Relaxed surfaces of KNbTi9Ga26O5 (I4mm)

Miller indices refer to the conventional cell with roughly a = 3.8 Å, c = 85.8 Å. A slab's termination, or an adsorbate's site, needn't be the most stable one. Unless it was free, the lattice is the bulk crystal's, which may come from another functional.

A (001) slab (26 Ga, 1 K, 1 Nb, 5 O and 9 Ti atoms), relaxed in r2SCAN with the first 32 atoms held:
42
Lattice="3.8095 0 0 0 3.8095 0 0 0 56.4621" pbc="T T F"
Ga 1.905 0 12.12
Ga 0 1.905 12.12
Ti 1.905 1.905 14.195
Ga 0 0 14.35
Ga 1.905 0 16.406
Ga 0 1.905 16.406
Ti 0 0 18.548
Ga 1.905 1.905 18.611
Ga 1.905 0 20.74
Ga 0 1.905 20.74
Ga 0 0 22.917
Ti 1.905 1.905 22.898
Ga 1.905 0 25.074
Ga 0 1.905 25.074
Ti 0 0 27.242
Ga 1.905 1.905 27.237
Ga 1.905 0 29.406
Ga 0 1.905 29.406
Ga 0 0 31.554
Ti 1.905 1.905 31.588
Ga 1.905 0 33.738
Ga 0 1.905 33.738
Ti 0 0 35.938
Ga 1.905 1.905 35.857
Ga 1.905 0 38.071
Ga 0 1.905 38.071
Ga 0 0 40.067
Ti 1.905 1.905 40.331
Ga 1.905 0 42.303
Ga 0 1.905 42.303
O 1.905 0 44.352
O 0 1.905 44.352
Ga 1.905 0 7.693
Ga 0 1.905 7.693
Nb 0 0 9.921
Ga 1.905 1.905 9.867
Ti 0 0 44.789
O 0 0 46.548
K 1.905 1.905 46.781
Ti 0 0 48.562
O 1.905 0 48.695
O 0 1.905 48.695

A (001) slab (26 Ga, 1 K, 1 Nb, 5 O and 9 Ti atoms), relaxed in r2SCAN with the first 32 atoms held:
42
Lattice="3.8095 0 0 0 3.8095 0 0 0 56.5992" pbc="T T F"
Nb 1.905 1.905 12.064
Ga 0 0 12.424
Ga 1.905 0 14.422
Ga 0 1.905 14.422
Ti 0 0 16.497
Ga 1.905 1.905 16.652
Ga 1.905 0 18.708
Ga 0 1.905 18.708
Ti 1.905 1.905 20.85
Ga 0 0 20.913
Ga 1.905 0 23.042
Ga 0 1.905 23.042
Ti 0 0 25.2
Ga 1.905 1.905 25.22
Ga 1.905 0 27.376
Ga 0 1.905 27.376
Ga 0 0 29.539
Ti 1.905 1.905 29.544
Ga 1.905 0 31.709
Ga 0 1.905 31.709
Ti 0 0 33.89
Ga 1.905 1.905 33.856
Ga 1.905 0 36.04
Ga 0 1.905 36.04
Ga 0 0 38.159
Ti 1.905 1.905 38.24
Ga 1.905 0 40.373
Ga 0 1.905 40.373
Ga 1.905 1.905 42.369
Ti 0 0 42.633
Ga 1.905 0 44.605
Ga 0 1.905 44.605
Ti 0 0 7.988
O 1.905 0 8.062
O 0 1.905 8.062
Ga 1.905 0 10.09
Ga 0 1.905 10.09
O 1.905 0 46.577
O 0 1.905 46.577
Ti 1.905 1.905 47.026
O 1.905 1.905 48.758
K 0 0 48.954
